Relaxed crystal structures

ThB12 (Fm-3m), relaxed in PBEsol:
{"group": "Fm-3m", "cell": {"a": 7.56}, "sites": [["Th", "4a", 0, 0, 0], ["B", "48i", 0.5, 0.1686, 0.1686]]}
